Relaxed point defects in C6H7NBrCl (Pca21)

Each is one defect in a periodic cell, named by the atoms that it adds and removes. Nearby atoms may have rearranged, and its site needn't be the most stable one. Unless it was free, the lattice is the bulk crystal's, which may come from another functional.

B in place of one C atom (BBr8C47Cl8H56N8, atomic moments summing to 0.5 μB), loosely relaxed in r2SCAN+rVV10:
128
Lattice="0 5.4162 -8.6237 0 -5.4162 -8.6237 -15.2759 0 0" pbc="T T T"
H -6.973 -0.218 -16.443
H -14.571 0.281 -16.396
H -12.212 -1.156 -14.617
H -4.596 1.126 -14.617
Br -9.259 -1.383 -14.464
Br -1.65 1.347 -14.483
C -11.872 -0.333 -13.999
C -4.25 0.301 -14.006
H -6.221 -0.481 -13.704
C -10.519 -0.167 -13.73
C -2.897 0.129 -13.745
H -13.845 0.447 -13.706
H -0.494 -1.212 -13.531
C -5.165 -0.607 -13.484
C -12.79 0.572 -13.481
H -8.12 1.173 -13.494
C -2.464 -0.922 -12.945
C -10.092 0.881 -12.92
C -4.733 -1.672 -12.702
C -12.365 1.632 -12.689
N -1.047 -1.082 -12.646
N -8.677 1.037 -12.609
C -3.381 -1.824 -12.42
C -11.014 1.781 -12.398
H -13.073 -3.004 -12.297
H -5.454 -2.375 -12.303
H -13.088 2.33 -12.288
H -5.427 3.045 -12.278
H -0.883 -1.929 -12.054
H -0.696 -0.232 -12.136
H -8.324 0.19 -12.104
H -8.509 1.886 -12.021
H -10.646 -2.791 -11.754
H -3.023 -2.64 -11.799
H -10.665 2.594 -11.767
H -2.997 2.793 -11.758
Cl -7.986 3.723 -11.066
Cl -0.447 -3.732 -10.98
Cl -8.112 -1.695 -10.98
Cl -0.501 1.606 -11.041
H -3.041 -4.296 -10.269
H -10.716 -1.135 -10.282
H -3.062 1.071 -10.313
Br -13.588 4.088 -10.302
Br -5.993 -4.059 -10.16
Br -13.67 -1.36 -10.167
Br -6.007 1.336 -10.167
C -11.067 -0.306 -9.679
C -3.414 0.262 -9.684
H -1.451 -0.541 -9.383
C -12.424 -0.141 -9.432
C -4.767 0.113 -9.41
H -9.098 0.48 -9.37
H -8.924 -4.768 -9.311
H -1.429 4.92 -9.343
C -10.001 -4.744 -9.153
H -7.181 -1.197 -9.168
C -2.507 -0.649 -9.155
C -10.157 0.608 -9.161
H -14.835 1.199 -9.246
H -7.159 4.209 -9.209
H -14.776 -4.147 -9.138
C -2.488 4.798 -9.136
C -12.805 -4.434 -8.569
C -5.206 -0.918 -8.589
C -12.862 0.918 -8.643
C -5.194 4.504 -8.609
C -10.517 -3.696 -8.354
C -2.949 -1.695 -8.353
N -14.28 1.079 -8.354
C -10.595 1.682 -8.394
C -2.932 3.734 -8.36
N -14.219 -4.273 -8.253
N -6.624 -1.058 -8.284
N -6.614 4.35 -8.317
C -11.894 -3.556 -8.053
C -4.3 -1.827 -8.057
C -11.95 1.83 -8.127
C -4.286 3.592 -8.085
H -9.88 2.392 -7.999
H -2.219 3.026 -7.957
H -9.823 -2.975 -7.941
H -2.236 -2.402 -7.948
H -6.972 -0.204 -7.785
H -14.636 0.24 -7.837
H -14.448 1.934 -7.773
H -14.401 -3.435 -7.653
H -6.794 -1.901 -7.688
H -6.782 3.506 -7.723
H -12.316 2.651 -7.517
H -4.655 2.777 -7.467
H -12.212 -2.738 -7.41
H -4.666 -2.628 -7.424
Cl -14.832 3.76 -6.754
Cl -7.238 -3.749 -6.699
Cl -14.846 -1.621 -6.676
Cl -7.21 1.673 -6.686
H -12.242 -1.071 -6.025
H -4.564 1.121 -5.979
Br -9.289 -1.361 -5.847
Br -1.616 1.356 -5.833
C -11.891 -0.261 -5.398
C -4.222 0.3 -5.36
H -6.193 -0.485 -5.065
C -10.54 -0.12 -5.111
C -2.869 0.14 -5.088
H -13.851 0.551 -5.116
C -12.796 0.658 -4.881
H -8.126 1.194 -4.859
H -0.462 -1.187 -4.846
C -5.137 -0.608 -4.841
C -2.438 -0.905 -4.278
C -10.102 0.912 -4.289
C -4.706 -1.669 -4.052
C -12.36 1.702 -4.073
N -1.024 -1.061 -3.962
N -8.685 1.049 -3.977
C -3.355 -1.811 -3.76
C -11.011 1.824 -3.766
H -8.331 0.191 -3.487
H -0.866 -1.916 -3.379
H -0.675 -0.217 -3.448
H -8.517 1.887 -3.373
H -10.364 -1.05 -1.703
C -10.822 -0.271 -1.1
C -3.394 0.296 -1.038
B -12.32 -0.138 -0.87
C -4.751 0.136 -0.785

B in place of one C atom (BBr8C47Cl8H56N8, charge -1), loosely relaxed in r2SCAN+rVV10:
128
Lattice="0 5.4162 -8.6237 0 -5.4162 -8.6237 -15.2759 0 0" pbc="T T T"
H -6.996 -0.184 -16.436
H -14.525 0.248 -16.417
H -12.252 -1.082 -14.643
H -4.577 1.111 -14.606
Br -9.311 -1.352 -14.487
Br -1.636 1.362 -14.476
C -11.901 -0.281 -14.005
C -4.225 0.295 -13.988
H -6.192 -0.495 -13.683
C -10.547 -0.13 -13.738
C -2.872 0.136 -13.72
H -13.86 0.518 -13.687
H -0.467 -1.2 -13.49
C -5.136 -0.614 -13.461
C -12.803 0.626 -13.461
H -8.13 1.193 -13.521
C -2.438 -0.902 -12.906
C -10.106 0.906 -12.924
C -4.703 -1.672 -12.67
C -12.366 1.673 -12.659
N -1.023 -1.053 -12.603
N -8.684 1.053 -12.636
C -3.352 -1.807 -12.38
C -11.011 1.809 -12.382
H -5.421 -2.375 -12.267
H -5.419 3.011 -12.28
H -13.121 -3.121 -12.237
H -13.074 2.376 -12.238
H -0.673 -0.2 -12.103
H -8.326 0.202 -12.14
H -0.861 -1.901 -12.005
H -8.507 1.897 -12.043
H -2.986 -2.615 -11.754
H -10.646 2.614 -11.75
H -2.983 2.798 -11.759
H -10.703 -2.882 -11.68
Cl -7.961 3.695 -11.072
Cl -0.532 -3.704 -11.004
Cl -8.014 -1.657 -11.05
Cl -0.525 1.668 -11.01
H -10.717 4.235 -10.358
H -3.065 -4.294 -10.284
H -3.073 1.106 -10.287
Br -6.014 -4.042 -10.16
H -10.714 -1.199 -10.231
Br -6.015 1.365 -10.152
Br -13.637 4.109 -10.157
Br -13.671 -1.366 -10.144
C -11.055 -0.342 -9.663
C -3.425 0.289 -9.668
H -1.46 -0.507 -9.361
C -12.407 -0.149 -9.411
C -4.779 0.129 -9.4
H -9.084 0.44 -9.374
C -10.012 -4.866 -9.267
H -1.458 4.926 -9.349
H -14.732 -4.197 -9.155
H -7.189 -1.205 -9.187
C -10.14 0.578 -9.162
H -14.806 1.223 -9.215
H -7.19 4.234 -9.197
C -2.517 -0.623 -9.144
C -2.517 4.808 -9.138
C -12.724 -4.472 -8.6
C -5.218 -0.912 -8.593
C -12.832 0.921 -8.633
C -5.221 4.521 -8.6
C -10.301 -3.755 -8.486
C -2.952 -1.683 -8.356
C -10.564 1.673 -8.419
C -2.958 3.748 -8.353
N -14.163 -4.333 -8.293
N -6.638 -1.062 -8.297
N -14.25 1.083 -8.332
N -6.643 4.378 -8.307
H -9.456 -3.134 -8.193
B -11.715 -3.495 -8.065
C -4.304 -1.818 -8.07
C -11.915 1.836 -8.138
H -9.848 2.396 -8.05
C -4.312 3.612 -8.072
H -2.235 -2.385 -7.952
H -2.245 3.042 -7.947
H -6.994 -0.213 -7.798
H -14.614 0.236 -7.827
H -14.309 -3.495 -7.702
H -6.799 -1.908 -7.698
H -14.409 1.929 -7.737
H -6.813 3.537 -7.708
H -12.271 2.678 -7.551
H -12.08 -2.586 -7.365
H -4.672 -2.627 -7.445
H -4.681 2.803 -7.448
Cl -15.002 -1.584 -6.706
Cl -7.183 1.69 -6.677
Cl -14.878 3.701 -6.661
Cl -7.066 -3.725 -6.631
H -12.21 -1.108 -6.077
H -4.616 1.108 -5.97
Br -9.283 -1.346 -5.885
Br -1.681 1.389 -5.831
C -11.887 -0.302 -5.426
C -4.257 0.293 -5.354
H -6.215 -0.528 -5.056
C -10.538 -0.14 -5.134
C -2.902 0.149 -5.084
H -13.859 0.468 -5.117
H -0.488 -1.156 -4.876
C -12.806 0.587 -4.879
C -5.156 -0.632 -4.835
H -8.146 1.18 -4.837
C -2.454 -0.888 -4.274
C -10.124 0.881 -4.287
C -4.709 -1.69 -4.051
N -1.036 -1.024 -3.974
N -8.709 1.034 -3.962
C -12.393 1.62 -4.044
C -3.357 -1.81 -3.757
C -11.047 1.76 -3.735
H -0.687 -0.172 -3.473
H -8.355 0.181 -3.467
H -0.86 -1.868 -3.384
H -8.553 1.873 -3.359
C -10.991 -0.338 -1.113
C -3.422 0.305 -1.045
H -8.983 0.338 -0.941
C -12.319 -0.106 -0.783
C -4.777 0.145 -0.783

O in place of one N atom (Br8C48Cl8H56N7O, charge +1), loosely relaxed in r2SCAN+rVV10:
128
Lattice="0 5.4162 -8.6237 0 -5.4162 -8.6237 -15.2759 0 0" pbc="T T T"
H -7.008 -0.207 -16.449
H -14.682 -0.371 -16.075
H -4.618 0.98 -14.784
H -12.187 -1.041 -14.634
Br -9.271 -1.351 -14.478
Br -1.677 1.282 -14.502
C -4.289 0.23 -14.074
C -11.843 -0.228 -14.006
H -6.254 -0.571 -13.794
C -10.486 -0.104 -13.737
C -2.952 0.126 -13.715
H -13.797 0.613 -13.696
C -5.208 -0.646 -13.511
C -12.735 0.695 -13.478
H -8.061 1.192 -13.519
H -0.531 -0.965 -13.21
C -10.031 0.929 -12.924
C -2.551 -0.831 -12.79
C -12.282 1.737 -12.679
C -4.806 -1.618 -12.605
N -8.612 1.052 -12.628
N -1.147 -0.89 -12.385
C -10.928 1.847 -12.397
H -12.98 2.457 -12.271
H -5.535 -2.291 -12.174
C -3.472 -1.703 -12.232
H -8.264 0.195 -12.136
H -8.437 1.895 -12.032
H -0.861 -0.007 -11.857
H -3.015 2.681 -11.912
H -10.734 -2.816 -11.848
H -0.975 -1.703 -11.777
H -10.544 2.647 -11.769
H -3.144 -2.436 -11.499
Cl -8.051 -1.708 -11.046
Cl -8.076 3.752 -11.038
Cl -0.475 1.692 -10.91
Cl -0.392 -3.803 -10.824
H -10.51 -1.059 -10.414
Br -13.471 -1.338 -10.312
H -10.755 4.282 -10.31
Br -6.001 -4.069 -10.154
H -3.085 1.201 -10.162
Br -6.03 1.369 -10.166
Br -13.696 4.055 -10.128
C -10.88 -0.265 -9.775
H -15.008 -4.053 -9.642
C -3.433 0.365 -9.567
C -12.235 -0.139 -9.507
C -4.794 0.174 -9.362
H -8.933 0.558 -9.44
H -1.474 4.802 -9.371
C -10.157 -4.808 -9.204
H -7.189 -1.195 -9.215
H -1.461 -0.374 -9.167
C -9.992 0.645 -9.217
H -14.68 1.126 -9.237
H -7.21 4.213 -9.209
C -2.535 4.712 -9.153
C -2.525 -0.522 -9.002
C -12.686 0.872 -8.667
C -12.852 -4.469 -8.633
C -5.235 -0.884 -8.571
C -5.24 4.474 -8.608
O -14.221 -4.332 -8.354
C -10.573 -3.735 -8.425
N -14.112 0.956 -8.364
C -10.445 1.674 -8.402
C -2.993 3.657 -8.373
N -6.658 -1.051 -8.315
N -6.661 4.351 -8.317
C -2.966 -1.596 -8.239
C -11.919 -3.57 -8.129
C -11.797 1.777 -8.111
C -4.347 3.545 -8.091
H -9.846 -3.034 -8.033
C -4.323 -1.767 -8.013
H -9.744 2.383 -7.98
H -2.302 2.917 -7.986
H -14.452 0.078 -7.899
H -14.382 -3.49 -7.807
H -2.25 -2.286 -7.811
H -7.032 -0.21 -7.814
H -6.825 -1.903 -7.729
H -14.286 1.755 -7.743
H -6.837 3.511 -7.718
H -12.265 -2.748 -7.511
H -12.167 2.56 -7.454
H -4.736 2.734 -7.483
H -4.698 -2.586 -7.404
Cl -14.845 -1.803 -6.877
Cl -7.197 -3.742 -6.719
Cl -7.172 1.676 -6.666
Cl -14.841 3.937 -6.736
H -12.195 -1.204 -6.044
Br -9.256 -1.379 -5.873
H -4.458 1.311 -5.774
Br -1.493 1.388 -5.679
C -11.877 -0.366 -5.436
C -10.529 -0.178 -5.153
H -13.864 0.381 -5.174
C -4.141 0.426 -5.234
H -0.477 -1.409 -5.012
H -6.134 -0.292 -4.959
C -2.797 0.17 -5.009
C -12.813 0.531 -4.938
H -8.15 1.195 -4.894
C -5.083 -0.482 -4.765
C -2.395 -0.966 -4.316
C -10.127 0.883 -4.344
C -12.411 1.608 -4.159
C -4.691 -1.62 -4.072
N -0.976 -1.233 -4.101
N -8.72 1.048 -4.017
C -11.068 1.777 -3.85
C -3.344 -1.859 -3.839
H -13.14 2.314 -3.778
H -5.438 -2.314 -3.705
H -0.511 -0.448 -3.622
H -0.847 -2.087 -3.504
H -8.363 0.199 -3.513
H -8.567 1.893 -3.417
H -3.074 1.045 -1.665
C -11.084 -0.298 -1.079
C -3.426 0.227 -1.048
C -12.434 -0.123 -0.797
C -4.786 0.101 -0.786
H -9.104 0.474 -0.809

O in place of one N atom (Br8C48Cl8H56N7O, charge -1), loosely relaxed in r2SCAN+rVV10:
128
Lattice="0 5.4162 -8.6237 0 -5.4162 -8.6237 -15.2759 0 0" pbc="T T T"
H -6.875 -0.269 -16.344
H -12.211 -1.149 -14.678
Br -1.907 1.088 -14.724
H -4.849 0.929 -14.5
Br -9.261 -1.393 -14.44
C -11.881 -0.332 -14.049
C -4.445 0.154 -13.859
H -13.853 0.463 -13.847
C -10.538 -0.173 -13.736
C -3.07 0.03 -13.694
H -0.617 -1.239 -13.614
C -12.811 0.58 -13.566
H -6.373 -0.657 -13.368
H -8.146 1.167 -13.449
C -5.299 -0.738 -13.229
C -2.559 -0.968 -12.873
C -10.133 0.876 -12.916
C -12.405 1.636 -12.76
N -1.121 -1.087 -12.696
N -8.722 1.03 -12.577
C -4.782 -1.751 -12.431
C -11.065 1.78 -12.425
H -13.133 2.344 -12.385
H -5.382 2.83 -12.346
H -12.91 -2.95 -12.208
C -3.412 -1.861 -12.24
H -0.746 -0.224 -12.237
H -0.888 -1.933 -12.114
H -8.373 0.186 -12.066
H -8.566 1.876 -11.981
H -5.452 -2.446 -11.948
H -2.931 2.675 -11.893
H -10.732 2.592 -11.785
H -10.48 -2.814 -11.639
H -2.984 -2.636 -11.613
Cl -0.388 -3.728 -11.293
Cl -0.5 1.646 -11.148
Cl -8 3.67 -10.968
Cl -8.052 -1.694 -10.937
H -10.587 4.235 -10.338
Br -13.626 -1.345 -10.162
H -10.672 -1.172 -10.228
H -3.101 1.164 -10.246
Br -13.563 4.079 -10.247
Br -6.028 -4.122 -10.073
Br -6.041 1.359 -10.081
C -11.017 -0.316 -9.66
C -3.431 0.328 -9.64
H -1.457 -0.459 -9.394
C -12.373 -0.117 -9.436
C -4.778 0.148 -9.358
H -9.043 0.45 -9.342
H -14.771 1.26 -9.307
C -10.017 -4.891 -9.161
H -0.382 -3.524 -9.227
C -2.508 -0.588 -9.152
C -10.102 0.599 -9.154
C -2.432 4.798 -9.224
H -7.172 -1.221 -9.12
H -7.09 4.155 -9.094
C -12.809 0.972 -8.688
C -12.736 -4.565 -8.634
C -5.195 -0.915 -8.564
C -5.108 4.46 -8.564
H -13.796 -4.456 -8.421
C -10.447 -3.831 -8.37
C -2.922 -1.668 -8.381
N -14.224 1.15 -8.419
C -10.534 1.699 -8.423
C -2.822 3.747 -8.403
O -0.411 -3.571 -8.251
N -6.606 -1.079 -8.24
C -11.889 1.878 -8.179
N -6.518 4.3 -8.222
C -11.802 -3.679 -8.102
C -4.267 -1.824 -8.075
C -4.158 3.579 -8.064
H -9.72 -3.143 -7.956
H -2.192 -2.395 -8.041
H -9.815 2.411 -8.037
H -2.071 3.076 -8.005
H -15.218 -2.785 -7.897
H -14.575 0.318 -7.874
H -14.397 2.008 -7.822
H -6.961 -0.235 -7.733
H -6.756 -1.927 -7.647
H -12.255 2.723 -7.603
H -6.669 3.455 -7.622
H -12.158 -2.869 -7.469
H -4.607 -2.652 -7.459
H -4.474 2.771 -7.409
Cl -7.196 -3.773 -6.637
Cl -14.65 -1.319 -6.589
Cl -7.185 1.656 -6.641
Cl -14.819 3.556 -6.618
H -12.149 -0.97 -6.012
H -4.735 1.023 -5.931
Br -1.792 1.356 -5.892
Br -9.223 -1.357 -5.809
C -11.78 -0.185 -5.363
C -4.341 0.199 -5.349
C -10.429 -0.093 -5.063
C -2.974 0.09 -5.128
H -13.72 0.674 -5.078
H -0.484 -1.123 -4.957
H -6.271 -0.683 -5.031
C -5.205 -0.762 -4.84
C -12.666 0.743 -4.831
H -7.997 1.151 -4.775
C -2.481 -0.96 -4.356
C -9.975 0.91 -4.215
C -4.707 -1.831 -4.106
N -1.06 -1.05 -4.067
C -12.209 1.751 -3.994
C -3.346 -1.924 -3.852
N -8.557 1.012 -3.894
C -10.862 1.831 -3.676
H -0.737 -0.191 -3.554
H -0.854 -1.9 -3.494
H -8.227 0.15 -3.4
H -8.385 1.849 -3.293
H -3.073 1.089 -1.736
C -10.931 -0.366 -1.09
C -3.378 0.265 -1.102
H -1.38 -0.464 -0.824
C -12.281 -0.171 -0.826
C -4.715 0.084 -0.774
H -8.958 0.39 -0.741

Se in place of one Br atom (Br7C48Cl8H56N8Se, atomic moments summing to 0.6 μB), loosely relaxed in r2SCAN+rVV10:
128
Lattice="0 5.4164 -8.6238 0 -5.4164 -8.6238 -15.2751 0 0" pbc="T T T"
H -6.957 -0.206 -16.457
H -14.568 0.213 -16.408
H -4.562 1.109 -14.651
H -12.219 -1.157 -14.585
Br -9.275 -1.365 -14.487
Br -1.613 1.334 -14.499
C -11.87 -0.333 -13.974
C -4.224 0.29 -14.028
C -2.872 0.118 -13.757
H -6.197 -0.483 -13.727
C -10.516 -0.154 -13.726
H -13.839 0.437 -13.635
H -0.475 -1.219 -13.523
C -5.142 -0.609 -13.5
H -8.109 1.188 -13.522
C -12.779 0.566 -13.432
C -2.448 -0.925 -12.943
C -10.078 0.891 -12.922
C -4.717 -1.665 -12.704
N -1.031 -1.085 -12.64
N -8.659 1.048 -12.633
C -12.345 1.628 -12.649
C -3.368 -1.82 -12.415
C -10.992 1.786 -12.385
H -13.074 -3.006 -12.342
H -5.441 -2.36 -12.299
H -5.43 3.051 -12.293
H -13.056 2.325 -12.223
H -0.677 -0.238 -12.131
H -8.299 0.202 -12.132
H -0.868 -1.934 -12.049
H -8.493 1.896 -12.042
H -10.651 -2.781 -11.796
H -3.015 -2.631 -11.783
H -10.633 2.598 -11.758
H -2.999 2.776 -11.792
Cl -0.416 -3.751 -11.01
Cl -8.093 -1.686 -11.013
Cl -0.465 1.617 -11.039
Cl -8.08 3.746 -11.033
H -3.022 -4.316 -10.294
H -10.677 -1.137 -10.262
H -3.069 1.095 -10.319
Se -13.641 4.173 -10.262
Br -5.976 -4.058 -10.171
Br -13.626 -1.395 -10.15
Br -6.016 1.348 -10.183
C -11.041 -0.298 -9.68
C -3.421 0.286 -9.691
H -9.054 -4.887 -9.398
H -1.459 -0.505 -9.368
C -12.401 -0.146 -9.432
C -4.777 0.13 -9.428
H -9.088 0.538 -9.404
H -1.42 4.881 -9.381
C -10.109 -4.779 -9.167
H -14.772 -4.219 -9.155
H -7.186 -1.186 -9.196
C -10.148 0.65 -9.193
H -14.837 1.175 -9.243
H -7.157 4.221 -9.218
C -2.48 4.774 -9.165
C -2.517 -0.617 -9.148
C -12.856 0.921 -8.665
C -12.801 -4.492 -8.578
C -5.216 -0.899 -8.604
C -5.183 4.499 -8.627
C -10.604 1.74 -8.464
N -14.274 1.049 -8.357
C -2.929 3.714 -8.388
N -14.216 -4.344 -8.27
C -10.536 -3.762 -8.319
C -2.954 -1.661 -8.343
N -6.634 -1.045 -8.309
N -6.604 4.359 -8.331
C -11.961 1.869 -8.186
C -4.307 -1.797 -8.063
H -9.903 2.48 -8.099
C -4.282 3.579 -8.108
C -11.886 -3.624 -8.011
H -2.222 2.996 -7.992
H -9.81 -3.089 -7.881
H -2.24 -2.359 -7.925
H -6.989 -0.194 -7.81
H -14.612 0.198 -7.848
H -14.448 1.894 -7.764
H -14.388 -3.502 -7.674
H -6.802 -1.89 -7.715
H -6.776 3.516 -7.735
H -12.338 2.697 -7.593
H -4.655 2.767 -7.491
H -4.675 -2.597 -7.426
H -12.23 -2.843 -7.34
Cl -7.21 -3.74 -6.715
Cl -14.833 -1.663 -6.701
Cl -7.204 1.681 -6.707
Cl -14.811 3.723 -6.737
H -12.231 -1.077 -6.052
H -4.559 1.143 -5.966
Br -9.287 -1.343 -5.863
Br -1.615 1.35 -5.841
C -11.883 -0.263 -5.426
C -4.218 0.313 -5.358
H -6.192 -0.459 -5.056
C -10.533 -0.114 -5.14
C -2.865 0.137 -5.101
H -13.847 0.541 -5.149
H -0.464 -1.212 -4.881
C -12.793 0.65 -4.91
H -8.122 1.202 -4.887
C -5.136 -0.592 -4.84
C -2.438 -0.916 -4.3
C -10.098 0.919 -4.32
C -4.708 -1.663 -4.066
C -12.359 1.7 -4.114
N -1.023 -1.078 -3.995
N -8.682 1.06 -4.005
C -3.357 -1.82 -3.784
C -11.012 1.829 -3.805
H -0.666 -0.235 -3.486
H -8.333 0.205 -3.508
H -0.864 -1.929 -3.407
H -8.516 1.901 -3.405
H -10.696 -1.018 -1.775
C -11.028 -0.23 -1.11
C -3.38 0.279 -1.061
C -12.399 -0.097 -0.831
C -4.738 0.127 -0.804

One Cl vacancy (Br8C48Cl7H56N8, atomic moments summing to 0.6 μB), loosely relaxed in r2SCAN+rVV10:
127
Lattice="0 5.4164 -8.6238 0 -5.4164 -8.6238 -15.2751 0 0" pbc="T T T"
H -7.014 -0.199 -16.472
H -14.583 0.096 -16.431
H -12.201 -1.183 -14.595
Br -9.248 -1.385 -14.499
H -4.529 1.357 -14.392
C -11.86 -0.36 -13.979
C -4.209 0.461 -13.871
H -6.193 -0.367 -13.768
C -10.505 -0.181 -13.73
H -13.835 0.401 -13.657
C -5.148 -0.514 -13.507
C -2.905 0.216 -13.535
H -8.113 1.177 -13.527
H -0.51 -1.234 -13.445
C -12.779 0.535 -13.447
C -2.469 -0.897 -12.865
C -10.076 0.868 -12.923
C -4.748 -1.655 -12.82
C -12.349 1.594 -12.657
N -1.055 -1.082 -12.559
N -8.657 1.03 -12.636
H -5.489 -2.392 -12.534
C -3.412 -1.853 -12.488
C -10.998 1.755 -12.387
H -13.035 -3.028 -12.278
H -5.541 3.089 -12.306
H -13.073 2.287 -12.248
H -0.69 -0.232 -12.068
H -8.291 0.182 -12.139
H -0.901 -1.926 -11.961
H -8.495 1.876 -12.041
H -3.09 -2.739 -11.946
H -10.596 -2.787 -11.803
H -10.638 2.567 -11.76
H -3.137 2.834 -11.69
Cl -0.469 1.649 -11.06
Cl -0.466 -3.747 -10.955
Cl -8.093 -1.691 -11.038
Cl -8.076 3.713 -11.04
H -10.691 4.289 -10.392
H -10.714 -1.176 -10.257
H -2.978 1.005 -10.251
H -3.038 -4.287 -10.237
Br -5.988 -4.058 -10.213
Br -5.931 1.324 -10.185
Br -13.642 4.023 -10.212
Br -13.668 -1.393 -10.135
C -11.058 -0.34 -9.659
C -3.362 0.2 -9.634
C -12.414 -0.169 -9.405
C -4.727 0.077 -9.405
H -9.089 0.446 -9.362
H -1.424 -0.638 -9.268
C -10.129 -4.844 -9.205
H -14.804 -4.304 -9.177
H -7.176 -1.209 -9.24
H -14.819 1.194 -9.227
H -7.175 4.226 -9.241
H -1.444 4.955 -9.241
C -2.491 -0.73 -9.08
C -10.146 0.576 -9.149
C -2.507 4.832 -9.058
C -12.826 -4.581 -8.614
C -5.211 -0.954 -8.61
C -12.85 0.896 -8.624
C -5.218 4.526 -8.602
C -10.562 -3.818 -8.375
C -10.582 1.649 -8.381
N -14.241 -4.459 -8.301
C -2.972 -1.77 -8.293
N -6.638 -1.071 -8.343
N -14.27 1.065 -8.337
C -2.961 3.785 -8.264
N -6.643 4.371 -8.342
C -11.911 -3.689 -8.073
C -4.335 -1.879 -8.058
C -11.935 1.806 -8.112
H -9.844 -3.124 -7.956
H -9.862 2.356 -7.989
C -4.32 3.635 -8.029
H -2.281 -2.485 -7.859
H -6.989 -0.212 -7.856
H -14.637 0.227 -7.827
H -14.434 1.916 -7.751
H -2.255 3.094 -7.822
H -6.817 3.523 -7.753
H -14.417 -3.628 -7.686
H -6.83 -1.909 -7.746
H -4.742 -2.682 -7.451
H -12.296 2.632 -7.505
H -12.271 -2.902 -7.416
H -4.702 2.834 -7.404
Cl -7.219 1.664 -6.754
Cl -7.225 -3.742 -6.731
Cl -14.879 3.736 -6.677
Br -14.905 -1.777 -6.608
H -4.573 1.08 -6.083
H -12.235 -1.133 -5.958
Br -9.283 -1.386 -5.864
Br -1.64 1.327 -5.813
C -11.878 -0.307 -5.354
C -4.258 0.282 -5.421
H -6.242 -0.489 -5.182
C -10.519 -0.153 -5.106
C -2.917 0.124 -5.095
H -13.839 0.491 -5.032
C -5.196 -0.609 -4.915
H -8.103 1.181 -4.922
C -12.779 0.611 -4.829
H -0.538 -1.189 -4.724
C -10.07 0.898 -4.312
C -2.525 -0.901 -4.239
C -4.801 -1.643 -4.077
C -12.328 1.673 -4.056
N -8.647 1.041 -4.029
N -1.127 -1.034 -3.863
C -10.973 1.814 -3.791
C -3.463 -1.787 -3.731
H -8.29 0.189 -3.535
H -0.787 -0.176 -3.363
H -8.476 1.885 -3.434
H -0.979 -1.878 -3.264
C -11.038 -0.331 -1.121
C -3.402 0.313 -1.001
C -12.386 -0.182 -0.827
C -4.765 0.148 -0.785
H -9.075 0.468 -0.818

O in place of one N atom (Br8C48Cl8H56N7O, charge +1), loosely relaxed in HSE06:
128
Lattice="0 5.4165 -8.6239 0 -5.4165 -8.6239 -15.2754 0 0" pbc="T T T"
H -7.028 -0.196 -16.481
H -14.695 -0.458 -16.052
H -4.567 0.97 -14.803
H -12.177 -1.056 -14.625
Br -9.272 -1.345 -14.491
Br -1.64 1.272 -14.527
C -4.241 0.232 -14.085
C -11.832 -0.248 -13.997
H -6.201 -0.56 -13.798
C -10.477 -0.118 -13.742
C -2.908 0.138 -13.729
H -13.778 0.58 -13.663
C -5.159 -0.634 -13.514
C -12.718 0.665 -13.454
H -8.064 1.193 -13.538
H -0.504 -0.959 -13.201
C -10.018 0.91 -12.933
C -2.51 -0.805 -12.792
C -12.261 1.7 -12.655
C -4.753 -1.589 -12.598
N -8.605 1.045 -12.649
N -1.117 -0.86 -12.383
C -10.909 1.818 -12.387
H -5.435 3.083 -12.314
H -5.479 -2.257 -12.16
C -3.424 -1.671 -12.222
H -8.249 0.192 -12.164
H -12.96 2.407 -12.231
H -8.433 1.882 -12.052
H -0.835 0.032 -11.876
H -3.021 2.676 -11.935
H -10.701 -2.834 -11.829
H -0.944 -1.652 -11.756
H -10.522 2.611 -11.759
H -3.102 -2.394 -11.483
Cl -8.044 -1.708 -11.066
Cl -8.075 3.742 -11.057
Cl -0.401 -3.801 -10.896
Cl -0.478 1.72 -10.924
H -10.504 -1.082 -10.368
H -3.094 -4.352 -10.286
Br -13.451 -1.341 -10.31
H -10.743 4.292 -10.298
Br -6.005 -4.061 -10.172
Br -6.015 1.367 -10.168
H -3.086 1.219 -10.132
Br -13.675 4.091 -10.123
H -15.033 -4.032 -9.748
C -10.89 -0.287 -9.745
C -12.244 -0.154 -9.505
C -3.44 0.382 -9.547
C -4.798 0.183 -9.367
H -8.957 0.532 -9.382
H -14.693 1.105 -9.267
H -1.5 4.841 -9.347
C -10.146 -4.823 -9.175
H -7.181 -1.195 -9.233
C -10.016 0.623 -9.178
H -7.215 4.22 -9.233
H -1.48 -0.352 -9.126
C -2.559 4.746 -9.141
C -2.542 -0.505 -8.979
C -12.715 0.855 -8.678
C -12.837 -4.473 -8.624
C -5.246 -0.867 -8.577
C -5.26 4.5 -8.625
O -14.19 -4.331 -8.358
C -10.565 -3.761 -8.391
N -14.134 0.945 -8.392
C -10.481 1.652 -8.378
C -3.022 3.698 -8.362
N -6.66 -1.046 -8.333
N -6.674 4.367 -8.343
C -2.99 -1.579 -8.228
C -11.906 -3.589 -8.105
C -11.833 1.758 -8.113
C -4.374 3.58 -8.094
H -9.841 -3.072 -7.984
C -4.347 -1.759 -8.017
H -2.331 2.97 -7.961
H -14.472 0.074 -7.917
H -9.79 2.357 -7.942
H -14.354 -3.502 -7.824
H -2.278 -2.265 -7.793
H -7.039 -0.209 -7.84
H -14.317 1.748 -7.786
H -6.828 -1.893 -7.747
H -6.847 3.532 -7.743
H -12.242 -2.773 -7.48
H -12.206 2.543 -7.467
H -4.765 2.775 -7.483
H -4.727 -2.575 -7.416
Cl -14.855 -1.764 -6.883
Cl -7.181 -3.733 -6.725
Cl -7.185 1.686 -6.69
Cl -14.816 3.875 -6.699
H -12.193 -1.182 -6.036
Br -9.269 -1.365 -5.881
H -4.52 1.283 -5.766
Br -1.569 1.38 -5.705
C -11.868 -0.353 -5.424
C -10.522 -0.174 -5.154
C -4.187 0.404 -5.233
H -0.516 -1.395 -5.059
H -13.843 0.395 -5.141
C -2.841 0.163 -5.027
H -6.166 -0.325 -4.93
C -12.793 0.54 -4.915
H -8.149 1.186 -4.906
C -5.114 -0.505 -4.753
C -2.421 -0.97 -4.342
C -10.111 0.876 -4.344
C -4.703 -1.637 -4.07
N -1.009 -1.233 -4.144
C -12.377 1.604 -4.133
N -8.708 1.039 -4.029
C -3.356 -1.867 -3.856
C -11.036 1.768 -3.835
H -0.547 -0.451 -3.666
H -13.094 2.308 -3.737
H -0.864 -2.083 -3.555
H -8.354 0.191 -3.531
H -8.544 1.878 -3.432
C -11.072 -0.296 -1.062
C -3.447 0.25 -1.046
C -12.418 -0.115 -0.793
C -4.804 0.121 -0.803
H -9.095 0.458 -0.773
